Relaxed surfaces of SbY7Ga16 (P6/mmm)

Miller indices refer to the conventional cell with roughly a = 8.4 Å, c = 8.3 Å. A slab's termination, or an adsorbate's site, needn't be the most stable one. Unless it was free, the lattice is the bulk crystal's, which may come from another functional.

A (10-11) slab (32 Ga, 2 Sb and 14 Y atoms), relaxed in r2SCAN with the first 24 atoms held:
48
Lattice="8.383 0 0 4.1915 11.0104 0 0 0 24.5541" pbc="T T F"
Ga 4.191 1.413 10.382
Ga 8.383 1.568 10.539
Ga 6.273 7.05 10.53
Ga 10.493 7.05 10.53
Y 2.096 3.83 10.914
Y 6.287 3.83 10.914
Y 4.191 9.335 10.914
Y 8.383 9.335 10.914
Ga 2.082 0.61 11.298
Ga 6.301 0.61 11.298
Ga 4.191 6.093 11.289
Ga 8.383 6.247 11.446
Ga 8.383 4.497 13.108
Ga 6.273 10.014 13.129
Ga 10.493 10.014 13.129
Ga 4.191 4.673 13.241
Sb 4.191 1.437 13.643
Y 8.383 1.437 13.643
Y 6.287 6.942 13.643
Y 10.479 6.942 13.643
Ga 8.383 9.211 14.045
Ga 2.082 3.87 14.157
Ga 6.301 3.87 14.157
Ga 4.191 9.387 14.178
Ga 2.143 4.061 7.603
Ga 6.24 4.061 7.603
Ga 4.191 9.66 7.769
Ga 8.383 9.802 7.835
Y 2.095 0.732 8.239
Y 6.288 0.732 8.239
Y 4.191 6.209 8.218
Ga 8.383 2.89 8.339
Sb 8.383 5.731 8.615
Ga 4.191 3.177 8.702
Ga 6.272 8.744 8.686
Ga 10.494 8.744 8.686
Ga 4.191 7.746 16.071
Ga 8.383 7.791 16.116
Ga 2.052 2.321 16.191
Ga 6.331 2.321 16.191
Y 4.191 4.581 16.303
Y 8.383 4.59 16.279
Y 6.276 10.07 16.284
Y 10.49 10.07 16.284
Ga 4.191 1.18 16.561
Ga 8.383 1.1 16.748
Ga 6.289 6.644 16.737
Ga 10.477 6.644 16.737

A (10-11) slab (64 Ga, 4 Sb and 28 Y atoms), relaxed in r2SCAN with the first 32 atoms held:
96
Lattice="11.7813 0 0 5.8163 15.669 0 0 0 26.2373" pbc="T T F"
Ga 11.61 2.162 11.298
Ga 4.203 6.085 11.289
Ga 10.109 6.106 11.298
Ga 8.628 9.997 11.298
Ga 7.127 13.94 11.298
Ga 13.001 13.919 11.289
Ga 5.839 2.223 11.446
Ga 14.637 10.057 11.446
Ga 4.203 1.6 13.108
Ga 10.109 1.591 13.129
Ga 8.608 5.534 13.129
Ga 7.127 9.426 13.129
Ga 13.001 9.434 13.108
Ga 5.626 13.369 13.129
Ga 2.876 5.58 13.241
Ga 11.675 13.414 13.241
Y 1.343 0.511 13.643
Y 7.233 0.511 13.643
Y 5.742 4.428 13.643
Sb 11.633 4.428 13.643
Y 4.251 8.346 13.643
Y 10.141 8.346 13.643
Sb 8.65 12.263 13.643
Y 14.541 12.263 13.643
Ga 8.608 3.277 14.045
Ga 5.626 11.111 14.045
Ga 2.876 3.322 14.157
Ga 7.281 7.257 14.178
Ga 13.156 7.266 14.157
Ga 11.675 11.157 14.157
Ga 10.174 15.1 14.157
Ga 16.08 15.091 14.178
Sb 2.849 3.353 7.464
Ga 11.433 11.298 7.647
Ga 9.196 3.485 7.841
Ga 7.454 7.298 7.781
Ga 16.34 15.199 7.764
Ga 6.261 11.343 7.868
Y 11.758 2.182 8.224
Y 10.149 6.184 8.239
Y 8.734 9.934 8.19
Y 4.422 6.016 8.316
Y 13.195 13.797 8.32
Y 7.224 14.04 8.262
Ga 11.554 8.847 8.363
Sb 13.869 10.492 8.453
Ga 8.87 1.109 8.636
Ga 7.38 5.03 8.667
Ga 13.288 5.296 8.724
Ga 5.893 8.956 8.655
Ga 16.279 12.945 8.709
Ga 10.281 13.161 8.685
Ga 3.456 1.166 8.876
Ga 11.532 4.402 10.209
Ga 8.527 12.199 10.156
Ga 7.241 0.523 10.367
Ga 1.458 0.563 10.413
Ga 5.817 4.439 10.462
Ga 4.353 8.374 10.461
Ga 10.316 8.432 10.534
Ga 14.683 12.323 10.53
Y 13.135 7.314 10.803
Y 2.8 3.35 10.926
Y 8.661 3.284 10.912
Y 5.721 11.116 10.937
Y 11.577 11.162 10.908
Y 7.238 7.228 10.994
Y 10.108 15.028 10.963
Y 16 15.078 10.993
Ga 7.288 2.773 16.138
Ga 5.764 6.674 16.093
Ga 4.309 10.624 16.137
Ga 14.535 14.512 16.07
Y 2.773 5.607 16.235
Y 13.12 9.443 16.191
Ga 8.677 14.562 16.153
Y 4.307 1.586 16.305
Y 10.168 1.64 16.278
Ga 1.489 2.745 16.25
Y 8.686 5.547 16.286
Ga 11.742 6.777 16.291
Y 7.188 9.461 16.284
Ga 10.301 10.594 16.269
Y 5.69 13.382 16.289
Y 11.564 13.427 16.33
Ga 11.413 4.346 16.585
Ga 8.417 12.167 16.57
Ga 5.456 4.316 16.719
Ga 4.022 8.264 16.723
Ga 14.256 12.157 16.729
Ga 1.01 0.38 16.776
Ga 6.978 0.418 16.766
Ga 9.813 8.224 16.792
Ga 3.062 3.588 18.375
Ga 13.498 7.459 18.401
Ga 12.063 11.129 18.423

A (11-22) slab (64 Ga, 4 Sb and 28 Y atoms), relaxed in r2SCAN with the first 36 atoms held:
96
Lattice="11.7813 0 0 0 14.5198 0 0 0 27.253" pbc="T T F"
Ga 11.61 1.218 12.074
Ga 11.591 6.042 12.094
Ga 11.591 8.478 12.094
Ga 11.61 13.302 12.074
Y 2.834 0 12.154
Y 8.724 0 12.154
Ga 5.839 1.218 12.234
Ga 5.858 6.042 12.214
Sb 2.834 7.26 12.154
Y 8.724 7.26 12.154
Ga 5.858 8.478 12.214
Ga 5.839 13.302 12.234
Ga 4.203 2.42 13.54
Ga 4.203 12.1 13.54
Ga 10.109 2.436 13.556
Y 1.343 3.63 13.626
Y 7.233 3.63 13.626
Y 1.343 10.89 13.626
Y 7.233 10.89 13.626
Ga 10.109 12.084 13.556
Ga 4.357 4.824 13.697
Ga 10.264 4.84 13.713
Ga 4.357 9.696 13.697
Ga 10.264 9.68 13.713
Ga 8.608 1.218 15.039
Ga 8.628 6.042 15.019
Ga 8.628 8.478 15.019
Ga 8.608 13.302 15.039
Y 5.742 0 15.099
Sb 11.633 0 15.099
Y 5.742 7.26 15.099
Y 11.633 7.26 15.099
Ga 2.876 1.218 15.159
Ga 2.856 6.042 15.179
Ga 2.856 8.478 15.179
Ga 2.876 13.302 15.159
Ga 4.719 9.667 7.825
Ga 10.568 12.13 7.836
Sb 6.485 14.015 7.771
Ga 10.568 9.689 7.866
Y 7.391 10.903 7.901
Y 1.477 10.986 7.941
Ga 4.504 12.112 7.901
Ga 2.793 8.462 8.812
Ga 8.761 8.446 9.045
Ga 8.817 13.375 9.127
Ga 2.777 13.482 9.117
Ga 9.223 1.348 9.319
Ga 9.014 6.014 9.281
Y 5.849 7.338 9.289
Y 11.698 7.32 9.268
Y 11.728 14.448 9.283
Ga 3.124 6.097 9.46
Ga 4.988 14.378 9.985
Ga 1.3 4.777 10.447
Ga 7.185 4.85 10.477
Ga 1.569 2.345 10.721
Y 4.312 3.646 10.739
Y 10.228 3.703 10.681
Ga 1.429 9.636 10.677
Ga 7.284 9.682 10.661
Y 10.199 10.89 10.749
Ga 7.453 2.438 10.791
Y 4.315 10.889 10.779
Ga 1.504 12.1 10.793
Ga 7.431 12.108 10.834
Ga 7.036 4.848 16.419
Y 4.268 3.63 16.504
Y 10.152 3.629 16.474
Ga 1.181 4.84 16.46
Ga 1.116 9.604 16.532
Ga 7.013 9.698 16.462
Y 10.155 10.906 16.514
Ga 1.256 2.376 16.576
Ga 7.183 2.422 16.592
Y 4.238 10.963 16.572
Ga 1.385 12.037 16.806
Ga 7.281 12.11 16.776
Ga 9.479 7.118 17.268
Ga 11.343 13.357 17.793
Ga 5.244 8.608 17.934
Y 2.769 0.061 17.985
Y 8.618 0.078 17.964
Y 2.739 7.188 17.97
Ga 5.452 13.273 17.972
Ga 5.649 6.115 18.126
Ga 11.69 6.222 18.136
Ga 5.705 1.186 18.208
Ga 11.673 1.202 18.441
Y 1.208 3.727 19.312
Ga 3.899 2.429 19.387
Ga 9.748 2.408 19.428
Y 7.076 3.643 19.352
Ga 3.898 4.87 19.417
Ga 9.963 4.852 19.352
Sb 7.981 6.756 19.482

A (11-20) slab (48 Ga, 3 Sb and 21 Y atoms), relaxed in r2SCAN with the first 24 atoms held:
72
Lattice="8.2779 0 0 0 14.5198 0 0 0 25.7927" pbc="T T F"
Ga 2.168 1.218 11.841
Ga 6.11 1.218 11.841
Ga 2.168 13.302 11.841
Ga 6.11 13.302 11.841
Y 0 3.63 11.855
Y 4.139 3.63 11.855
Ga 2.168 6.042 11.869
Ga 6.11 6.042 11.869
Ga 2.168 8.478 11.869
Ga 6.11 8.478 11.869
Y 0 10.89 11.855
Y 4.139 10.89 11.855
Sb 0 0 13.951
Y 4.139 0 13.951
Ga 2.168 2.436 13.951
Ga 6.11 2.436 13.951
Ga 1.948 4.84 13.951
Ga 6.33 4.84 13.951
Y 0 7.26 13.951
Y 4.139 7.26 13.951
Ga 1.948 9.68 13.951
Ga 6.33 9.68 13.951
Ga 2.168 12.084 13.951
Ga 6.11 12.084 13.951
Ga 1.385 1.273 7.45
Ga 6.893 1.273 7.45
Ga 2.543 5.962 7.435
Ga 5.735 5.962 7.435
Ga 2.543 8.557 7.435
Ga 5.735 8.557 7.435
Ga 1.385 13.246 7.45
Ga 6.893 13.246 7.45
Sb 0 7.26 7.61
Y 4.139 3.481 7.823
Y 0 3.983 7.764
Y 0 10.537 7.764
Y 4.139 11.039 7.823
Y 4.139 0 9.746
Ga 2.049 2.364 9.669
Ga 6.229 2.364 9.669
Ga 2.049 12.155 9.669
Ga 6.229 12.155 9.669
Ga 2.115 4.841 9.755
Ga 6.163 4.841 9.755
Y 4.139 7.26 9.828
Ga 2.115 9.679 9.755
Ga 6.163 9.679 9.755
Y 0 0 10.068
Y 4.139 3.475 15.831
Y 4.139 11.044 15.831
Ga 2.092 1.27 16.135
Ga 6.186 1.27 16.135
Y 0 3.773 16.145
Ga 2.286 5.976 16.144
Ga 5.992 5.976 16.144
Ga 2.286 8.543 16.144
Ga 5.992 8.543 16.144
Y 0 10.747 16.145
Ga 2.092 13.25 16.135
Ga 6.186 13.25 16.135
Sb 0 7.26 17.306
Y 4.139 0 17.999
Y 0 0 18.084
Y 4.139 7.26 18.167
Ga 2.802 4.576 18.313
Ga 5.476 4.576 18.313
Ga 2.802 9.944 18.313
Ga 5.476 9.944 18.313
Ga 1.773 2.325 18.446
Ga 6.505 2.325 18.446
Ga 1.773 12.195 18.446
Ga 6.505 12.195 18.446

A (10-12) slab (48 Ga, 3 Sb and 21 Y atoms), relaxed in r2SCAN with the first 28 atoms held:
72
Lattice="8.383 0 0 0 16.7137 0 0 0 27.1958" pbc="T T F"
Ga 0 13.474 11.74
Ga 0 5.142 11.751
Ga 4.191 13.597 11.923
Ga 4.191 5.237 11.95
Ga 2.11 4.084 12.355
Ga 6.273 4.084 12.355
Ga 2.082 12.539 12.526
Ga 6.301 12.539 12.526
Y 2.096 7.253 13.043
Y 6.287 7.253 13.043
Y 2.096 15.61 13.043
Y 6.287 15.61 13.043
Ga 2.11 1.968 13.561
Ga 6.273 1.968 13.561
Ga 2.082 10.422 13.732
Ga 6.301 10.422 13.732
Ga 0 9.269 14.137
Ga 0 0.91 14.164
Ga 4.191 1.033 14.347
Ga 4.191 9.364 14.336
Sb 0 4.1 14.841
Y 4.191 4.1 14.841
Y 0 12.457 14.841
Y 4.191 12.457 14.841
Ga 4.191 7.167 15.335
Ga 4.191 15.549 15.347
Ga 0 7.29 15.518
Ga 0 15.644 15.546
Y 4.191 0.287 7.992
Ga 4.191 3.378 8.422
Ga 0 3.541 8.462
Ga 2.082 2.228 8.95
Ga 6.301 2.228 8.95
Y 2.086 5.21 9.522
Y 6.297 5.21 9.522
Y 2.206 13.676 9.727
Y 6.177 13.676 9.727
Ga 1.995 16.579 9.723
Ga 6.388 16.579 9.723
Ga 2.044 8.578 9.887
Ga 6.339 8.578 9.887
Ga 4.191 7.196 10.269
Ga 0 7.36 10.72
Ga 0 15.734 10.825
Ga 4.191 15.832 10.83
Y 0 2.05 11.231
Y 4.191 2.058 11.337
Y 0 10.334 11.275
Sb 4.191 9.657 11.501
Ga 2.069 14.411 15.852
Ga 6.314 14.411 15.852
Ga 2.123 6.103 16.152
Ga 6.26 6.103 16.152
Y 1.989 0.906 16.504
Y 6.394 0.906 16.504
Y 2.114 9.306 16.583
Y 6.269 9.306 16.583
Ga 2.093 12.251 17.033
Ga 6.29 12.251 17.033
Ga 4.191 2.593 17.521
Ga 0 2.799 17.512
Ga 2.143 3.931 17.629
Ga 6.24 3.931 17.629
Ga 0 11.171 17.648
Ga 4.191 11.154 17.613
Sb 4.191 16.455 18.189
Y 0 5.895 18.34
Y 4.191 5.909 18.405
Ga 0 8.841 18.559
Ga 4.191 8.876 18.691
Ga 2.096 7.65 19.234
Ga 6.287 7.65 19.234
